Relaxed surfaces of MnSn (P6/mmm)

Miller indices refer to the conventional cell with roughly a = 5.5 Å, c = 4.5 Å. A slab's termination, or an adsorbate's site, needn't be the most stable one. Unless it was free, the lattice is the bulk crystal's, which may come from another functional.

A (0001) slab (12 Mn and 12 Sn atoms), relaxed in r2SCAN with the first 12 atoms held:
24
Lattice="5.5407 0 0 0 9.5396 0 0 0 21.1183" pbc="T T F"
Sn 2.77 1.638 9.419
Sn 0 3.174 9.419
Sn 0 6.407 9.419
Sn 2.77 7.944 9.419
Mn 2.77 0.009 11.699
Mn 1.393 2.382 11.699
Mn 4.148 2.382 11.699
Sn 2.77 4.725 11.699
Mn 0 4.779 11.699
Mn 1.377 7.151 11.699
Mn 4.163 7.151 11.699
Sn 0 9.494 11.699
Sn 2.77 4.728 6.65
Sn 0 9.497 6.65
Mn 1.371 2.39 7.05
Mn 4.169 2.39 7.05
Mn 1.399 7.16 7.05
Mn 4.142 7.16 7.05
Mn 2.77 0.025 7.053
Mn 0 4.795 7.053
Sn 0 3.225 14.006
Sn 2.77 7.995 14.006
Sn 2.77 1.65 14.096
Sn 0 6.42 14.096

A (0001) slab (12 Mn and 12 Sn atoms), relaxed in r2SCAN with the first 12 atoms held:
24
Lattice="5.5407 0 0 0 9.5396 0 0 0 21.1183" pbc="T T F"
Sn 2.77 4.728 5.4
Sn 0 9.497 5.4
Mn 2.77 0.025 5.803
Mn 1.371 2.39 5.8
Mn 4.169 2.39 5.8
Mn 0 4.795 5.803
Mn 1.399 7.16 5.8
Mn 4.142 7.16 5.8
Sn 2.77 1.638 8.169
Sn 0 3.174 8.169
Sn 0 6.407 8.169
Sn 2.77 7.944 8.169
Mn 2.77 0.028 10.449
Mn 0 4.798 10.449
Mn 1.396 2.359 10.462
Mn 4.145 2.359 10.462
Sn 2.77 4.714 10.542
Mn 1.374 7.129 10.462
Mn 4.166 7.129 10.462
Sn 0 9.483 10.542
Sn 0 3.226 12.763
Sn 2.77 7.996 12.763
Sn 2.77 1.643 12.868
Sn 0 6.413 12.868

A (0001) slab (12 Mn and 12 Sn atoms), relaxed in r2SCAN with the first 12 atoms held:
24
Lattice="5.5407 0 0 0 9.5396 0 0 0 21.1183" pbc="T T F"
Sn 2.77 1.65 5.772
Sn 0 6.42 5.772
Sn 0 3.225 5.863
Sn 2.77 7.995 5.863
Mn 2.77 0.009 8.169
Mn 1.393 2.382 8.169
Mn 4.148 2.382 8.169
Sn 2.77 4.725 8.169
Mn 0 4.779 8.169
Mn 1.377 7.151 8.169
Mn 4.163 7.151 8.169
Sn 0 9.494 8.169
Sn 0 3.182 10.448
Sn 2.77 7.951 10.448
Sn 2.77 1.635 10.472
Sn 0 6.405 10.472
Mn 2.77 0.028 12.83
Mn 1.37 2.396 12.827
Mn 4.171 2.396 12.827
Mn 0 4.798 12.83
Mn 1.401 7.165 12.827
Mn 4.14 7.165 12.827
Sn 2.77 4.731 13.235
Sn 0 9.501 13.235

A (0001) slab with H added as an adsorbate (1 H, 24 Mn and 24 Sn atoms, net moment 0.1 μB), relaxed in r2SCAN with the first 24 atoms held:
49
Lattice="5.5407 9.5396 0 -5.5407 9.5396 0 0 0 21.1183" pbc="T T F"
Sn 0 6.42 5.772
Sn -2.77 11.19 5.772
Sn 2.77 11.19 5.772
Sn 0 15.959 5.772
Sn 0 3.225 5.863
Sn -2.77 7.995 5.863
Sn 2.77 7.995 5.863
Sn 0 12.765 5.863
Mn 0 4.779 8.169
Mn -1.377 7.151 8.169
Mn 1.377 7.151 8.169
Mn -2.77 9.549 8.169
Sn 0 9.494 8.169
Mn 2.77 9.549 8.169
Mn -4.148 11.921 8.169
Mn -1.393 11.921 8.169
Mn 1.393 11.921 8.169
Mn 4.148 11.921 8.169
Sn -2.77 14.264 8.169
Mn 0 14.319 8.169
Sn 2.77 14.264 8.169
Mn -1.377 16.691 8.169
Mn 1.377 16.691 8.169
Sn 0 19.034 8.169
Sn 2.77 7.949 10.444
Sn 0.01 3.183 10.46
Sn -0.006 6.405 10.476
Sn -2.77 7.945 10.457
Sn -2.77 11.156 10.462
Sn 2.77 11.182 10.475
Sn -0.01 12.723 10.46
Sn 0.006 15.945 10.476
Mn -1.365 2.406 12.843
Mn 1.388 2.397 12.842
Mn 0.002 4.804 12.829
Mn 1.413 7.171 12.813
Mn 4.128 7.171 12.813
Mn 2.77 9.578 12.812
Mn -1.388 11.937 12.842
Mn 1.365 11.945 12.843
Mn -0.002 14.344 12.829
Mn -4.142 7.176 12.856
Mn -1.399 7.176 12.856
Mn -2.77 9.566 12.851
Sn 2.77 4.784 13.138
Sn 0.026 9.499 13.187
Sn 5.515 9.499 13.187
Sn 2.77 14.276 13.24
H -2.77 11.189 13.813

A (0001) slab with CO added as an adsorbate (1 C, 24 Mn, 1 O and 24 Sn atoms, net moment 1.3 μB), relaxed in r2SCAN with the first 24 atoms held:
50
Lattice="5.5407 9.5396 0 -5.5407 9.5396 0 0 0 21.1183" pbc="T T F"
Sn 0 6.42 5.772
Sn -2.77 11.19 5.772
Sn 2.77 11.19 5.772
Sn 0 15.959 5.772
Sn 0 3.225 5.863
Sn -2.77 7.995 5.863
Sn 2.77 7.995 5.863
Sn 0 12.765 5.863
Mn 0 4.779 8.169
Mn -1.377 7.151 8.169
Mn 1.377 7.151 8.169
Mn -2.77 9.549 8.169
Sn 0 9.494 8.169
Mn 2.77 9.549 8.169
Mn -4.148 11.921 8.169
Mn -1.393 11.921 8.169
Mn 1.393 11.921 8.169
Mn 4.148 11.921 8.169
Sn -2.77 14.264 8.169
Mn 0 14.319 8.169
Sn 2.77 14.264 8.169
Mn -1.377 16.691 8.169
Mn 1.377 16.691 8.169
Sn 0 19.034 8.169
Sn -0.006 3.193 10.444
Sn -0.003 12.726 10.448
Sn 0.051 6.433 10.493
Sn -2.768 7.937 10.454
Sn 2.768 7.964 10.464
Sn -2.771 11.174 10.465
Sn 2.77 11.165 10.465
Sn -0.01 15.953 10.47
Mn -1.39 2.402 12.812
Mn 1.353 2.385 12.808
Mn 0.006 4.817 12.816
Mn 4.105 7.142 12.832
Mn -4.153 7.159 12.85
Mn -1.383 7.162 12.832
Mn 1.465 7.202 12.816
Mn -2.794 9.563 12.787
Mn -1.385 11.931 12.828
Mn 1.37 11.937 12.811
Mn -0.021 14.334 12.813
Mn 2.745 9.583 12.874
Sn -0.023 9.486 13.034
Sn 2.736 4.718 13.119
Sn 2.764 14.278 13.208
Sn -0.014 19.039 13.178
C 2.315 7.673 14.361
O 2.703 7.876 15.453

A (0001) slab (24 Mn and 24 Sn atoms), relaxed in r2SCAN with the first 24 atoms held:
48
Lattice="5.5407 9.5396 0 -5.5407 9.5396 0 0 0 21.1183" pbc="T T F"
Sn 0 6.42 5.772
Sn -2.77 11.19 5.772
Sn 2.77 11.19 5.772
Sn 0 15.959 5.772
Sn 0 3.225 5.863
Sn -2.77 7.995 5.863
Sn 2.77 7.995 5.863
Sn 0 12.765 5.863
Mn 0 4.779 8.169
Mn -1.377 7.151 8.169
Mn 1.377 7.151 8.169
Mn -2.77 9.549 8.169
Sn 0 9.494 8.169
Mn 2.77 9.549 8.169
Mn -4.148 11.921 8.169
Mn -1.393 11.921 8.169
Mn 1.393 11.921 8.169
Mn 4.148 11.921 8.169
Sn -2.77 14.264 8.169
Mn 0 14.319 8.169
Sn 2.77 14.264 8.169
Mn -1.377 16.691 8.169
Mn 1.377 16.691 8.169
Sn 0 19.034 8.169
Sn 0 3.181 10.447
Sn -2.774 7.952 10.449
Sn 2.767 7.952 10.448
Sn -0.002 12.72 10.447
Sn 0 6.406 10.469
Sn -2.771 11.173 10.471
Sn 2.77 11.175 10.472
Sn 0 15.946 10.473
Mn -1.371 2.4 12.827
Mn 1.369 2.4 12.828
Mn -0.002 4.8 12.826
Mn -4.14 7.17 12.837
Mn -1.402 7.169 12.832
Mn 1.4 7.17 12.825
Mn 4.139 7.17 12.831
Mn -2.77 9.57 12.826
Mn 2.771 9.571 12.838
Mn -1.369 11.939 12.832
Mn 1.371 11.938 12.825
Mn 0 14.339 12.824
Sn -0.001 9.505 13.24
Sn -2.771 14.276 13.236
Sn 2.769 14.275 13.238
Sn 0 19.046 13.237
